Relaxed structures: SiBr3

In SiBr3, every Si atom was replaced by Ge or Sn. Each began in the structure of SiBr3, and the atoms and the lattice relaxed within its symmetry.

SiBr3 (R-3), relaxed in HSE06+D3 (VASP):
{"group": "R-3", "cell": {"a": 6.82, "c": 22.133}, "sites": [["Br", "18f", 0.0058, 0.3078, 0.085], ["Si", "6c", 0, 0, 0.0528]]}

SiBr3 (R-3), relaxed in rev-vdW-DF2 (VASP):
{"group": "R-3", "cell": {"a": 6.59, "c": 21.252}, "sites": [["Br", "18f", 0.0049, 0.3228, 0.0879], ["Si", "6c", 0, 0, 0.055]]}

SiBr3 (R-3), relaxed in r2SCAN+D3(BJ) (VASP):
{"group": "R-3", "cell": {"a": 6.607, "c": 21.306}, "sites": [["Br", "18f", 0.0054, 0.3189, 0.0873], ["Si", "6c", 0, 0, 0.0546]]}

SiBr3 (R-3), relaxed in PBEsol+D3 (SIESTA):
{"group": "R-3", "cell": {"a": 6.426, "c": 20.505}, "sites": [["Br", "18f", 0.0013, 0.6638, 0.7557], ["Si", "6c", 0, 0, 0.0565]]}

GeBr3 (R-3), relaxed in HSE06+D3 (VASP):
{"group": "R-3", "cell": {"a": 6.888, "c": 22.626}, "sites": [["Br", "18f", 0.0065, 0.3168, 0.0872], ["Ge", "6c", 0, 0, 0.0542]]}

GeBr3 (R-3), relaxed in rev-vdW-DF2 (VASP):
{"group": "R-3", "cell": {"a": 6.661, "c": 21.69}, "sites": [["Br", "18f", 0.0004, 0.661, 0.757], ["Ge", "6c", 0, 0, 0.0567]]}

GeBr3 (R-3), relaxed in r2SCAN+D3(BJ) (VASP):
{"group": "R-3", "cell": {"a": 6.668, "c": 21.682}, "sites": [["Br", "18f", 0.0047, 0.6607, 0.7564], ["Ge", "6c", 0, 0, 0.0562]]}

GeBr3 (R-3), relaxed in PBEsol+D3 (SIESTA):
{"group": "R-3", "cell": {"a": 6.493, "c": 20.892}, "sites": [["Br", "18f", 0.0033, 0.6603, 0.0917], ["Ge", "6c", 0, 0, 0.0582]]}

SnBr3 (R-3), relaxed in HSE06+D3 (VASP):
{"group": "R-3", "cell": {"a": 7.082, "c": 24.038}, "sites": [["Br", "18f", 0.0037, 0.3425, 0.7599], ["Sn", "6c", 0, 0, 0.0586]]}

SnBr3 (R-3), relaxed in rev-vdW-DF2 (VASP):
{"group": "R-3", "cell": {"a": 6.848, "c": 23.214}, "sites": [["Br", "18f", 0.0038, 0.6577, 0.0964], ["Sn", "6c", 0, 0, 0.0612]]}

SnBr3 (R-3), relaxed in r2SCAN+D3(BJ) (VASP):
{"group": "R-3", "cell": {"a": 6.856, "c": 23.263}, "sites": [["Br", "18f", 0.004, 0.3415, 0.0958], ["Sn", "6c", 0, 0, 0.0605]]}

SnBr3 (R-3), relaxed in PBEsol+D3 (SIESTA):
{"group": "R-3", "cell": {"a": 6.656, "c": 22.309}, "sites": [["Br", "18f", 0.0005, 0.6444, 0.098], ["Sn", "6c", 0, 0, 0.0628]]}

GeBr3 (R-3), held on the lattice of SiBr3, relaxed in HSE06+D3 (VASP):
{"group": "R-3", "cell": {"a": 6.823, "c": 22.133}, "sites": [["Br", "18f", 0.007, 0.3204, 0.0885], ["Ge", "6c", 0, 0, 0.0552]]}

GeBr3 (R-3), held on the lattice of SiBr3, relaxed in rev-vdW-DF2 (VASP):
{"group": "R-3", "cell": {"a": 6.59, "c": 21.251}, "sites": [["Br", "18f", 0.0015, 0.3299, 0.5757], ["Ge", "6c", 0, 0, 0.0576]]}

GeBr3 (R-3), held on the lattice of SiBr3, relaxed in r2SCAN+D3(BJ) (VASP):
{"group": "R-3", "cell": {"a": 6.607, "c": 21.305}, "sites": [["Br", "18f", 0.0016, 0.6613, 0.7571], ["Ge", "6c", 0, 0, 0.0569]]}

GeBr3 (R-3), held on the lattice of SiBr3, relaxed in PBEsol+D3 (SIESTA):
{"group": "R-3", "cell": {"a": 6.424, "c": 20.51}, "sites": [["Br", "18f", 0.0022, 0.347, 0.0918], ["Ge", "6c", 0, 0, 0.059]]}
